Relaxed structures from a DFT study of CO adsorbed on Si-terminated CoSi2(111) precovered with 8.1 O per nm²

They can include metastable forms and reference structures, such as a clean host or a free molecule. Learned potentials proposed many of the starting structures, and made any amorphous part.

A slab (CCo36O10Si72), relaxed in rev-vdW-DF2 with the first 54 atoms held:
119
Lattice="11.3475 0 0 -5.6737 9.8272 0 0 0 27.5" pbc="T T F"
Si 0 2.184 6
Si 3.783 2.184 6
Si 7.565 2.184 6
Si -1.891 5.46 6
Si 1.891 5.46 6
Si 5.674 5.46 6
Si -3.782 8.735 6
Si 0 8.735 6
Si 3.783 8.735 6
Co 1.891 1.092 6.772
Co 5.674 1.092 6.772
Co 9.456 1.092 6.772
Co 0 4.368 6.772
Co 3.783 4.368 6.772
Co 7.565 4.368 6.772
Co -1.891 7.643 6.772
Co 1.891 7.643 6.772
Co 5.674 7.643 6.772
Si 0 0 7.544
Si 3.783 0 7.544
Si 7.565 0 7.544
Si -1.891 3.276 7.544
Si 1.891 3.276 7.544
Si 5.674 3.276 7.544
Si -3.783 6.552 7.544
Si 0 6.552 7.544
Si 3.783 6.552 7.544
Si 1.891 1.092 9.088
Si 5.674 1.092 9.088
Si 9.456 1.092 9.088
Si 0 4.368 9.088
Si 3.783 4.368 9.088
Si 7.565 4.368 9.088
Si -1.891 7.643 9.088
Si 1.891 7.643 9.088
Si 5.674 7.643 9.088
Co 0 0 9.861
Co 3.783 0 9.861
Co 7.565 0 9.861
Co -1.891 3.276 9.861
Co 1.891 3.276 9.861
Co 5.674 3.276 9.861
Co -3.783 6.552 9.861
Co 0 6.552 9.861
Co 3.783 6.552 9.861
Si 0 2.184 10.633
Si 3.783 2.184 10.633
Si 7.565 2.184 10.633
Si -1.891 5.46 10.633
Si 1.891 5.46 10.633
Si 5.674 5.46 10.633
Si -3.782 8.735 10.633
Si 0 8.735 10.633
Si 3.783 8.735 10.633
Si -1.891 9.82 12.145
Si -0.006 0.018 12.176
Si 7.591 0.03 12.177
Si -1.862 3.252 12.179
Si 1.862 3.266 12.176
Si 5.757 3.269 12.183
Si -3.744 6.532 12.17
Si -0.034 6.525 12.176
Si 3.809 6.546 12.195
Co 3.812 2.194 12.858
Co 1.845 5.449 12.939
Co -3.79 8.728 12.922
Co -0.001 8.732 12.893
Co 3.782 8.753 12.943
Co -1.894 5.407 13.026
Co 5.747 5.448 12.994
Co -0.011 2.175 13.054
Co 7.64 2.176 13.071
Si 3.781 4.394 13.61
Si 1.924 1.085 13.664
Si 5.694 1.081 13.674
Si -1.896 7.648 13.675
Si 1.878 7.647 13.705
Si 5.669 7.657 13.74
Si 9.506 1.067 13.915
Si 0 4.324 13.878
Si 7.583 4.32 13.868
Si 3.865 2.258 15.057
Si -0.022 8.729 15.145
Si 1.834 5.461 15.228
Si 3.734 8.711 15.214
Si -3.803 8.796 15.191
Si -1.87 5.404 15.29
Si 5.773 5.476 15.298
Si 0.07 2.103 15.419
Si 7.639 2.061 15.4
Co 3.796 4.46 15.831
Co 5.618 1.139 15.936
Co 2.158 1.177 15.929
Co -1.915 7.697 15.92
Co 1.861 7.621 15.983
Co 5.617 7.637 16.023
Co -0.005 4.427 16.313
Co 9.521 0.971 16.395
Co 7.513 4.386 16.541
Si 3.732 6.574 16.512
Si 5.492 3.233 16.72
Si -1.836 3.213 16.802
Si -3.463 6.561 17.073
Si -2.025 9.685 17.122
Si 2.465 3.048 17.175
Si -0.388 6.518 17.198
Si 0.92 9.298 17.471
Si -4.676 9.269 17.552
O 10.915 0.109 17.71
O 4.09 3.5 17.729
O 7.959 0.213 17.768
O 1.282 3.944 17.777
O 6.695 7.528 17.819
O 5.116 0.177 17.941
O -1.946 6.873 17.908
O 0.731 7.63 17.881
C 7.503 4.205 18.285
O -3.227 9.633 18.32
O 7.482 4.111 19.44

A slab (CCo36O10Si72), relaxed in rev-vdW-DF2 with the first 54 atoms held:
119
Lattice="11.3475 0 0 -5.6737 9.8272 0 0 0 27.5" pbc="T T F"
Si 0 2.184 6
Si 3.783 2.184 6
Si 7.565 2.184 6
Si -1.891 5.46 6
Si 1.891 5.46 6
Si 5.674 5.46 6
Si -3.782 8.735 6
Si 0 8.735 6
Si 3.783 8.735 6
Co 1.891 1.092 6.772
Co 5.674 1.092 6.772
Co 9.456 1.092 6.772
Co 0 4.368 6.772
Co 3.783 4.368 6.772
Co 7.565 4.368 6.772
Co -1.891 7.643 6.772
Co 1.891 7.643 6.772
Co 5.674 7.643 6.772
Si 0 0 7.544
Si 3.783 0 7.544
Si 7.565 0 7.544
Si -1.891 3.276 7.544
Si 1.891 3.276 7.544
Si 5.674 3.276 7.544
Si -3.783 6.552 7.544
Si 0 6.552 7.544
Si 3.783 6.552 7.544
Si 1.891 1.092 9.088
Si 5.674 1.092 9.088
Si 9.456 1.092 9.088
Si 0 4.368 9.088
Si 3.783 4.368 9.088
Si 7.565 4.368 9.088
Si -1.891 7.643 9.088
Si 1.891 7.643 9.088
Si 5.674 7.643 9.088
Co 0 0 9.861
Co 3.783 0 9.861
Co 7.565 0 9.861
Co -1.891 3.276 9.861
Co 1.891 3.276 9.861
Co 5.674 3.276 9.861
Co -3.783 6.552 9.861
Co 0 6.552 9.861
Co 3.783 6.552 9.861
Si 0 2.184 10.633
Si 3.783 2.184 10.633
Si 7.565 2.184 10.633
Si -1.891 5.46 10.633
Si 1.891 5.46 10.633
Si 5.674 5.46 10.633
Si -3.782 8.735 10.633
Si 0 8.735 10.633
Si 3.783 8.735 10.633
Si 0.009 0.015 12.169
Si 3.796 0.01 12.153
Si 7.583 0.006 12.164
Si -1.855 3.268 12.182
Si 1.884 3.258 12.209
Si 5.721 3.251 12.183
Si 0.026 6.522 12.189
Si 3.786 6.529 12.194
Si 7.584 6.506 12.188
Co -3.772 8.725 12.882
Co 0.006 8.73 12.884
Co 3.788 8.761 12.91
Co 3.803 2.188 12.955
Co 7.627 2.167 13.002
Co -1.852 5.442 12.971
Co 1.891 5.428 12.986
Co 5.674 5.416 12.969
Co -0.018 2.164 13.054
Si 1.902 1.083 13.677
Si 5.703 1.08 13.66
Si -1.878 7.649 13.681
Si 1.898 7.646 13.686
Si 5.664 7.632 13.655
Si 3.774 4.363 13.813
Si 7.59 4.353 13.765
Si 9.473 1.058 13.868
Si 0.016 4.334 13.87
Si -3.832 8.686 15.119
Si 0.02 8.784 15.144
Si -1.864 5.474 15.248
Si 3.798 8.717 15.183
Si 7.664 2.115 15.28
Si 3.878 2.226 15.263
Si 1.875 5.472 15.304
Si 5.697 5.45 15.264
Si -0.024 2.02 15.405
Co 2.096 0.962 15.919
Co 5.712 1.103 15.939
Co 5.629 7.62 15.906
Co 1.923 7.683 15.936
Co 7.594 4.48 16.044
Co -1.892 7.776 16.012
Co 3.744 4.384 16.17
Co 0.046 4.469 16.26
Co 9.457 0.965 16.381
Si 1.886 3.137 16.589
Si 3.768 6.603 16.612
Si -3.702 6.691 16.733
Si -0.081 6.747 16.778
Si 6.023 2.989 17.195
Si 9.077 3.055 17.242
Si -4.715 9.422 17.536
Si -1.89 9.312 17.601
Si 0.933 9.488 17.596
O 6.596 7.681 17.734
O 10.89 0.265 17.782
O -1.064 3.945 17.811
O 4.816 3.898 17.753
O 0.972 7.726 17.756
O 8.065 0.235 17.866
O 7.531 3.421 17.927
O -3.279 9.752 18.41
C 3.825 6.799 18.483
O -0.532 9.721 18.464
O 3.821 6.91 19.618

A slab (CCo36O10Si72), relaxed in rev-vdW-DF2 with the first 54 atoms held:
119
Lattice="11.3475 0 0 -5.6737 9.8272 0 0 0 27.5" pbc="T T F"
Si 0 2.184 6
Si 3.783 2.184 6
Si 7.565 2.184 6
Si -1.891 5.46 6
Si 1.891 5.46 6
Si 5.674 5.46 6
Si -3.782 8.735 6
Si 0 8.735 6
Si 3.783 8.735 6
Co 1.891 1.092 6.772
Co 5.674 1.092 6.772
Co 9.456 1.092 6.772
Co 0 4.368 6.772
Co 3.783 4.368 6.772
Co 7.565 4.368 6.772
Co -1.891 7.643 6.772
Co 1.891 7.643 6.772
Co 5.674 7.643 6.772
Si 0 0 7.544
Si 3.783 0 7.544
Si 7.565 0 7.544
Si -1.891 3.276 7.544
Si 1.891 3.276 7.544
Si 5.674 3.276 7.544
Si -3.783 6.552 7.544
Si 0 6.552 7.544
Si 3.783 6.552 7.544
Si 1.891 1.092 9.088
Si 5.674 1.092 9.088
Si 9.456 1.092 9.088
Si 0 4.368 9.088
Si 3.783 4.368 9.088
Si 7.565 4.368 9.088
Si -1.891 7.643 9.088
Si 1.891 7.643 9.088
Si 5.674 7.643 9.088
Co 0 0 9.861
Co 3.783 0 9.861
Co 7.565 0 9.861
Co -1.891 3.276 9.861
Co 1.891 3.276 9.861
Co 5.674 3.276 9.861
Co -3.783 6.552 9.861
Co 0 6.552 9.861
Co 3.783 6.552 9.861
Si 0 2.184 10.633
Si 3.783 2.184 10.633
Si 7.565 2.184 10.633
Si -1.891 5.46 10.633
Si 1.891 5.46 10.633
Si 5.674 5.46 10.633
Si -3.782 8.735 10.633
Si 0 8.735 10.633
Si 3.783 8.735 10.633
Si 3.803 0.014 12.148
Si 0.012 0.02 12.171
Si 7.594 0.038 12.176
Si 9.474 3.241 12.184
Si 1.862 3.269 12.181
Si 5.739 3.268 12.172
Si -3.749 6.534 12.166
Si -0.024 6.52 12.187
Si 3.816 6.535 12.195
Co 3.803 2.214 12.888
Co 1.863 5.446 12.949
Co -3.758 8.741 12.897
Co 0.008 8.744 12.897
Co 3.799 8.765 12.914
Co -0.013 2.157 13.047
Co -1.905 5.406 13.008
Co 5.75 5.432 13.011
Co 7.605 2.173 13.099
Si 1.923 1.099 13.693
Si 5.665 1.091 13.703
Si 3.794 4.402 13.677
Si -1.878 7.631 13.662
Si 5.683 7.65 13.683
Si 1.906 7.654 13.671
Si -0.006 4.328 13.835
Si 7.59 4.316 13.845
Si 9.472 1.081 13.914
Si 3.791 2.267 15.094
Si 0.015 8.732 15.133
Si -3.764 8.751 15.123
Si 1.857 5.456 15.233
Si 3.799 8.739 15.18
Si -1.886 5.407 15.303
Si 5.808 5.408 15.35
Si 0.072 2.051 15.38
Si 7.537 2.055 15.441
Co 3.802 4.438 15.933
Co 1.942 7.639 15.936
Co 5.668 7.652 15.931
Co 2.115 1.084 15.978
Co 5.471 1.089 15.989
Co -1.877 7.632 15.959
Co -0.016 4.394 16.211
Co 9.496 0.978 16.398
Si 3.812 6.575 16.474
Si -1.822 3.165 16.699
Co 7.713 4.495 16.709
Si -0.052 6.657 16.769
Si -3.713 6.76 16.779
Si 2.219 3.08 17.062
Si 5.24 3.062 17.114
Si -1.87 9.422 17.22
Si -4.79 9.392 17.454
Si 1.034 9.355 17.466
O 8.057 0.294 17.768
O 10.881 0.327 17.769
O 3.711 3.337 17.848
O 1.024 3.864 17.781
O 0.961 7.663 17.797
O 6.645 7.721 17.844
O 6.383 3.721 17.998
O 2.409 0.108 18.051
O 5.195 0.065 18.081
C 8.475 4.865 18.272
O -2.493 5.073 19.34

A slab (Co36O9Si72), relaxed in rev-vdW-DF2 with the first 54 atoms held:
117
Lattice="11.3475 0 0 -5.6737 9.8272 0 0 0 27.5" pbc="T T F"
Si 0 2.184 6
Si 3.783 2.184 6
Si 7.565 2.184 6
Si -1.891 5.46 6
Si 1.891 5.46 6
Si 5.674 5.46 6
Si -3.782 8.735 6
Si 0 8.735 6
Si 3.783 8.735 6
Co 1.891 1.092 6.772
Co 5.674 1.092 6.772
Co 9.456 1.092 6.772
Co 0 4.368 6.772
Co 3.783 4.368 6.772
Co 7.565 4.368 6.772
Co -1.891 7.643 6.772
Co 1.891 7.643 6.772
Co 5.674 7.643 6.772
Si 0 0 7.544
Si 3.783 0 7.544
Si 7.565 0 7.544
Si -1.891 3.276 7.544
Si 1.891 3.276 7.544
Si 5.674 3.276 7.544
Si -3.783 6.552 7.544
Si 0 6.552 7.544
Si 3.783 6.552 7.544
Si 1.891 1.092 9.088
Si 5.674 1.092 9.088
Si 9.456 1.092 9.088
Si 0 4.368 9.088
Si 3.783 4.368 9.088
Si 7.565 4.368 9.088
Si -1.891 7.643 9.088
Si 1.891 7.643 9.088
Si 5.674 7.643 9.088
Co 0 0 9.861
Co 3.783 0 9.861
Co 7.565 0 9.861
Co -1.891 3.276 9.861
Co 1.891 3.276 9.861
Co 5.674 3.276 9.861
Co -3.783 6.552 9.861
Co 0 6.552 9.861
Co 3.783 6.552 9.861
Si 0 2.184 10.633
Si 3.783 2.184 10.633
Si 7.565 2.184 10.633
Si -1.891 5.46 10.633
Si 1.891 5.46 10.633
Si 5.674 5.46 10.633
Si -3.782 8.735 10.633
Si 0 8.735 10.633
Si 3.783 8.735 10.633
Si -1.885 9.821 12.149
Si -0.001 0.02 12.177
Si 7.587 0.004 12.173
Si -1.855 3.25 12.189
Si 1.876 3.261 12.182
Si 5.76 3.255 12.19
Si -3.736 6.53 12.181
Si -0.014 6.536 12.172
Si 3.796 6.55 12.193
Co 3.822 2.187 12.881
Co 1.85 5.449 12.946
Co 5.728 5.448 12.942
Co -3.785 8.734 12.92
Co -0.007 8.731 12.911
Co 7.647 2.149 13.022
Co -1.867 5.412 12.992
Co 3.786 8.757 12.95
Co -0.006 2.174 13.055
Si 3.785 4.391 13.631
Si 1.927 1.083 13.681
Si 5.712 1.076 13.702
Si -1.902 7.639 13.69
Si 1.878 7.652 13.714
Si 5.677 7.651 13.705
Si 7.584 4.316 13.809
Si 9.508 1.068 13.924
Si 0.009 4.324 13.885
Si 3.911 2.249 15.094
Si 5.745 5.431 15.232
Si 1.845 5.477 15.232
Si -0.037 8.713 15.165
Si 3.775 8.705 15.225
Si -3.796 8.802 15.197
Si -1.855 5.39 15.256
Si 0.057 2.113 15.429
Si 7.656 2.086 15.365
Co 2.17 1.201 15.938
Co 3.784 4.451 15.868
Co -1.937 7.658 15.937
Co 5.661 1.139 15.974
Co 1.884 7.637 15.991
Co 5.664 7.578 15.971
Co 7.547 4.348 16.201
Co 0.028 4.413 16.314
Co 9.555 0.962 16.384
Si 3.753 6.578 16.516
Si 5.556 3.269 16.784
Si 9.443 3.274 16.807
Si -2.06 9.659 17.108
Si 2.461 3.045 17.216
Si -3.478 6.359 17.201
Si -0.395 6.495 17.178
Si -4.722 9.146 17.546
Si 0.871 9.264 17.506
O 10.915 0.085 17.697
O 4.084 3.525 17.735
O 7.907 0.192 17.773
O 1.262 3.914 17.822
O 6.68 7.422 17.837
O -1.957 6.835 17.906
O 0.707 7.6 17.898
O 5.067 0.152 17.953
O -3.284 9.584 18.281
